Relaxed surfaces of Mo9Se11 (P63/m)

Miller indices refer to the conventional cell with roughly a = 9.4 Å, c = 12.1 Å. A slab's termination, or an adsorbate's site, needn't be the most stable one. Unless it was free, the lattice is the bulk crystal's, which may come from another functional.

A (10-10) slab (36 Mo and 44 Se atoms), relaxed in r2SCAN:
80
Lattice="9.5587 0 0 0 12.1918 0 0 0 30.9723" pbc="T T F"
Se 6.062 3.048 7.34
Se 3.078 0.934 7.512
Se 3.078 5.162 7.512
Mo 5.313 0.811 8.602
Mo 5.313 5.285 8.602
Mo 3.86 3.048 8.765
Se 7.711 0.901 9.62
Se 7.711 5.195 9.62
Mo 6.279 3.048 9.925
Se 4.815 7.333 9.896
Se 4.815 10.954 9.896
Se 1.237 7.04 9.991
Se 1.237 11.247 9.991
Mo 3.236 0.794 10.115
Mo 3.236 5.302 10.115
Se 1.784 3.048 10.294
Se 7.866 9.144 10.265
Mo 5.642 0.764 11.224
Mo 5.642 5.332 11.224
Mo 0.662 9.144 11.336
Mo 4.047 3.048 11.482
Mo 8.646 6.838 11.495
Mo 8.646 11.449 11.495
Se 6.433 3.048 12.472
Mo 1.497 6.841 12.545
Se 2.95 9.144 12.493
Mo 1.497 11.447 12.545
Se 3.526 0.923 12.721
Se 9.528 1.259 12.738
Se 9.528 4.837 12.738
Se 3.526 5.173 12.721
Mo 8 9.144 12.817
Se 6.567 7.041 13.028
Se 6.567 11.247 13.028
Mo 0.829 9.144 13.983
Mo 8.924 6.842 14.134
Mo 8.924 11.446 14.134
Se 1.729 7.065 15.158
Se 1.729 11.223 15.158
Se 8.234 9.144 15.396
Se 1.324 3.048 15.576
Se 7.83 0.969 15.815
Se 7.83 5.127 15.815
Mo 0.634 0.746 16.838
Mo 0.634 5.35 16.838
Mo 8.73 3.048 16.989
Se 2.991 0.945 17.944
Se 2.991 5.151 17.944
Mo 1.559 3.048 18.155
Se 0.03 7.355 18.234
Se 0.03 10.933 18.234
Se 6.033 7.018 18.252
Se 6.033 11.269 18.252
Mo 8.062 0.745 18.428
Mo 8.062 5.351 18.428
Se 6.609 3.048 18.48
Se 3.126 9.144 18.5
Mo 0.913 0.743 19.478
Mo 0.913 5.353 19.478
Mo 5.512 9.144 19.49
Mo 8.897 3.048 19.636
Mo 3.917 6.86 19.749
Mo 3.917 11.428 19.749
Se 1.693 3.048 20.707
Se 7.774 9.144 20.679
Mo 6.323 6.89 20.857
Mo 6.323 11.398 20.857
Se 8.321 0.944 20.981
Se 8.321 5.152 20.981
Mo 3.28 9.144 21.047
Se 4.744 1.238 21.077
Se 4.744 4.858 21.077
Se 1.847 6.997 21.352
Se 1.847 11.291 21.352
Mo 5.699 9.144 22.207
Mo 4.246 6.907 22.37
Mo 4.246 11.381 22.37
Se 6.48 7.03 23.46
Se 6.48 11.258 23.46
Se 3.497 9.144 23.633

A (11-20) slab (54 Mo and 66 Se atoms), relaxed in r2SCAN:
120
Lattice="12.1918 0 0 0 16.5561 0 0 0 30.1059" pbc="T T F"
Se 3.048 2.916 7.317
Se 7.042 14.029 7.346
Se 11.246 14.029 7.346
Se 0.879 0.358 8.483
Se 5.217 0.358 8.483
Se 9.144 11.379 8.684
Mo 0.811 2.959 8.786
Mo 5.285 2.959 8.786
Mo 9.144 14.004 8.836
Se 0.944 5.437 8.947
Se 5.152 5.437 8.947
Se 9.144 0.001 9.141
Mo 6.904 12.638 9.41
Mo 11.383 12.638 9.41
Mo 3.048 1.44 9.45
Mo 3.048 4.128 9.646
Mo 6.87 15.187 9.672
Mo 11.418 15.187 9.672
Se 7.332 2.733 10.16
Se 10.956 2.733 10.16
Se 1.242 13.719 10.278
Se 4.853 13.719 10.278
Mo 0.762 1.351 10.883
Mo 5.334 1.351 10.883
Mo 9.144 12.479 11.035
Mo 0.795 3.997 11.127
Mo 5.301 3.997 11.127
Mo 9.144 15.214 11.301
Se 7.003 11.052 11.472
Se 11.284 11.052 11.472
Se 3.048 0.04 11.579
Mo 6.862 13.637 11.842
Mo 11.426 13.637 11.842
Mo 3.048 2.608 11.904
Se 3.048 5.167 12.001
Se 7.031 5.806 12.004
Se 11.256 5.806 12.004
Se 3.048 11.246 12.129
Se 6.982 16.216 12.069
Se 11.306 16.216 12.069
Se 0.926 2.452 13.241
Se 5.17 2.452 13.241
Se 9.144 3.055 13.335
Se 0.978 8.586 13.336
Se 5.118 8.586 13.336
Se 9.144 13.616 13.325
Mo 9.144 5.614 13.454
Mo 0.725 11.17 13.571
Mo 5.371 11.17 13.571
Se 9.144 8.191 13.706
Se 0.951 13.726 13.852
Se 5.145 13.726 13.852
Mo 6.847 4.307 14.081
Mo 11.441 4.307 14.081
Mo 3.048 9.753 14.241
Mo 6.872 6.909 14.389
Mo 11.416 6.909 14.389
Mo 3.048 12.394 14.419
Se 1.256 5.498 15.026
Se 4.84 5.498 15.026
Se 7.352 11.058 15.08
Se 10.936 11.058 15.08
Mo 9.144 4.162 15.687
Mo 0.776 9.647 15.717
Mo 5.32 9.647 15.717
Mo 9.144 6.803 15.864
Mo 0.751 12.249 16.025
Mo 5.345 12.249 16.025
Se 7.046 2.83 16.254
Se 11.241 2.83 16.254
Se 3.048 8.366 16.4
Mo 6.821 5.386 16.535
Mo 11.467 5.386 16.535
Mo 3.048 10.943 16.652
Se 3.048 2.94 16.781
Se 7.074 7.971 16.77
Se 11.214 7.971 16.77
Se 3.048 13.501 16.77
Se 7.022 14.104 16.865
Se 11.266 14.104 16.865
Se 0.886 0.341 18.037
Se 5.21 0.341 18.037
Se 9.144 5.31 17.977
Se 0.935 10.75 18.102
Se 5.16 10.75 18.102
Se 9.144 11.389 18.105
Mo 9.144 13.948 18.202
Mo 0.766 2.919 18.263
Mo 5.33 2.919 18.263
Se 9.144 16.516 18.527
Se 0.908 5.504 18.634
Se 5.188 5.504 18.634
Mo 3.048 1.342 18.805
Mo 6.891 12.559 18.979
Mo 11.397 12.559 18.979
Mo 3.048 4.078 19.071
Mo 6.858 15.206 19.223
Mo 11.429 15.206 19.223
Se 7.338 2.838 19.828
Se 10.949 2.838 19.828
Se 1.236 13.823 19.945
Se 4.86 13.823 19.945
Mo 0.774 1.369 20.434
Mo 5.322 1.369 20.434
Mo 9.144 12.429 20.46
Mo 0.808 3.918 20.696
Mo 5.287 3.918 20.696
Mo 9.144 15.117 20.656
Se 3.048 -0.001 20.965
Se 7.04 11.119 21.159
Se 11.248 11.119 21.159
Mo 3.048 2.552 21.27
Mo 6.907 13.597 21.319
Mo 11.381 13.597 21.319
Se 3.048 5.178 21.422
Se 6.975 16.198 21.623
Se 11.313 16.198 21.623
Se 0.946 2.527 22.76
Se 5.15 2.527 22.76
Se 9.144 13.64 22.789

A (20-21) slab (54 Mo and 66 Se atoms), relaxed in r2SCAN:
120
Lattice="9.5587 0 0 4.7793 25.7505 0 0 0 29.0332" pbc="T T F"
Se 3.045 0.72 7.271
Se 6.022 19.925 7.68
Se 6.044 2.762 7.757
Mo 5.284 0.242 8.248
Se 3.082 4.724 8.603
Se 12.625 21.859 8.635
Se 9.569 23.634 8.833
Mo 3.978 19.289 9.037
Se 5.97 23.937 9.044
Mo 3.851 2.32 9.123
Se 7.682 0.008 9.222
Se 4.903 17.019 9.462
Mo 5.42 21.505 9.646
Mo 5.321 4.489 9.669
Mo 8.006 25.498 9.685
Mo 6.278 19.039 10.076
Mo 6.277 1.953 10.211
Se 11.422 18.94 10.31
Mo 13.377 23.642 10.515
Se 1.786 1.844 10.586
Se 7.717 4.082 10.596
Se 7.732 21.151 10.737
Mo 10.426 25.107 10.723
Mo 3.248 4.037 11.121
Mo 12.752 20.956 11.06
Se 3.094 12.334 11.248
Se 1.22 5.738 11.503
Se 4.818 6.031 11.538
Mo 4.184 18.464 11.517
Mo 6.27 23.288 11.522
Mo 4.053 1.461 11.699
Se 6.058 14.4 11.701
Se 11.345 22.919 11.903
Mo 5.649 3.709 12.165
Mo 5.372 11.889 12.225
Mo 5.641 20.634 12.184
Se 8.305 24.801 12.189
Se 4.734 25.145 12.29
Se 7.891 7.682 12.476
Se 6.613 18.267 12.506
Se 6.44 1.144 12.623
Se 3.063 16.336 12.577
Se 4.8 9.522 12.726
Mo 8.665 5.078 12.885
Se 10.832 9.733 12.933
Mo 3.891 13.95 13.049
Mo 13.712 22.78 13.007
Se 7.752 11.644 13.198
Mo 10.261 7.307 13.443
Se 9.511 2.781 13.455
Se 3.529 3.092 13.546
Se 13.056 20.174 13.488
Mo 3.219 11.302 13.631
Mo 5.393 16.199 13.635
Mo 1.504 4.761 13.887
Se 6.517 22.267 13.926
Mo 6.296 13.581 14.155
Se 6.587 4.792 14.406
Mo 8.682 9.436 14.402
Se 2.984 6.926 14.544
Se 11.354 13.502 14.489
Mo 5.656 10.992 14.631
Se 7.752 15.636 14.627
Mo 8.042 6.848 14.878
Mo 3.276 15.667 15.146
Se 12.6 23.911 15.108
Mo 8.945 4.229 15.398
Mo 11.119 9.127 15.403
Se 1.282 0.254 15.545
Se 10.809 17.336 15.487
Mo 4.077 13.121 15.59
Se 4.827 17.648 15.578
Se 6.586 8.784 15.835
Mo 10.447 6.478 15.985
Mo 5.405 23.398 16.027
Se 3.506 10.695 16.1
Mo 5.673 15.35 16.148
Se 9.538 10.906 16.307
Se 7.898 19.284 16.41
Se 7.725 2.161 16.527
Se 1.717 4.092 16.457
Se 6.447 12.746 16.558
Se 4.825 21.034 16.743
Mo 8.966 8.539 16.808
Se 10.813 21.377 16.844
Mo 13.476 25.545 16.849
Mo 8.689 16.719 16.868
Se 7.772 23.26 17.13
Se 8.28 6.028 17.332
Mo 10.285 18.967 17.334
Mo 0.596 1.964 17.516
Se 9.52 14.397 17.495
Se 3.56 14.69 17.53
Mo 12.848 22.891 17.511
Se 1.686 8.094 17.785
Mo 11.09 16.391 17.912
Mo 6.365 25.223 17.973
Mo 8.692 21.071 18.31
Se 11.385 25.028 18.296
Se 6.621 16.346 18.437
Se 12.552 18.584 18.448
Mo 5.74 22.536 18.518
Se 2.916 1.489 18.723
Mo 8.061 18.475 18.822
Mo 8.06 1.389 18.957
Mo 11.111 20.68 19.348
Mo 9.017 15.939 19.364
Mo 13.698 24.673 19.387
Se 9.435 3.409 19.572
Se 6.656 20.42 19.811
Mo 10.487 18.108 19.91
Mo 0.801 1.139 19.997
Se 13.148 22.242 19.99
Se 9.548 22.544 20.2
Se 11.256 15.705 20.431
Se 6.493 24.32 20.398
Mo 9.054 20.186 20.785
Se 8.294 17.666 21.276
Se 8.317 0.503 21.354
Se 11.293 19.709 21.762

A (10-11) slab (36 Mo and 44 Se atoms), relaxed in r2SCAN:
80
Lattice="9.5587 0 0 4.7793 14.7366 0 0 0 29.4406" pbc="T T F"
Se 10.762 4.249 7.277
Se 9.677 0.977 8.216
Mo 8.732 3.256 8.417
Se 12.62 10.704 8.64
Se 7.851 5.878 8.722
Mo 1.496 2.757 9.36
Se 4.775 7.551 9.374
Mo 5.314 9.98 9.468
Se 6.622 2.631 9.568
Mo 10.202 5.25 9.593
Se 6.056 12.546 9.65
Se 10.756 7.75 9.668
Se 7.697 9.478 10.346
Se 2.954 4.615 10.55
Mo 8.957 1.828 10.584
Mo 3.223 9.114 10.689
Mo 7.994 4.358 10.819
Mo 3.883 11.774 10.818
Mo 8.607 7.084 11.018
Se 12.624 14.211 11.023
Se 1.83 1.342 11.479
Mo 5.64 8.454 11.587
Mo 10.429 3.718 11.807
Mo 6.276 11.102 11.795
Mo 11.053 6.461 11.888
Mo 5.393 13.759 12.011
Se 11.348 10.951 12.087
Se 6.569 6.023 12.153
Se 7.747 12.936 12.803
Se 8.281 2.935 12.943
Se 3.498 7.792 12.922
Mo 4.06 10.257 13.044
Se 9.513 8.041 13.141
Mo 8.94 5.573 13.186
Mo 12.825 12.849 13.296
Se 1.742 4.826 13.923
Se 6.426 9.649 13.898
Se 10.805 14.365 14.116
Mo 5.657 12.243 14.188
Se 4.805 14.625 14.269
Se 9.533 10.984 15.172
Se 13.092 11.244 15.325
Mo 8.681 13.366 15.253
Se 3.133 1.224 15.543
Se 7.817 6.047 15.517
Mo 11.072 12.76 16.145
Se 9.605 2.832 16.3
Mo 10.178 5.299 16.254
Mo 5.499 0.616 16.397
Se 6.061 3.081 16.519
Se 10.836 7.938 16.498
Se 6.591 12.674 16.637
Se 2.99 4.849 17.288
Mo 8.945 11.85 17.43
Se 12.549 14.658 17.354
Mo 8.064 4.412 17.552
Mo 8.688 7.155 17.633
Mo 8.062 14.507 17.646
Mo 3.919 2.419 17.853
Se 7.729 9.531 17.961
Mo 10.511 3.789 18.422
Se 11.272 11.399 18.418
Mo 11.123 6.515 18.622
Mo 10.455 13.836 18.623
Mo 6.335 1.759 18.751
Se 6.605 6.258 18.891
Mo 10.16 9.045 18.856
Se 1.862 1.395 19.094
Se 8.361 3.123 19.772
Mo 8.916 5.622 19.848
Se 8.282 13.064 19.791
Se 2.937 8.241 19.872
Mo 4.245 0.893 19.973
Se 4.784 3.322 20.067
Mo 8.063 8.116 20.08
Se 1.708 4.995 20.718
Se 6.497 0.169 20.8
Mo 10.386 7.617 21.024
Se 9.441 9.895 21.224
Se 8.356 6.624 22.164
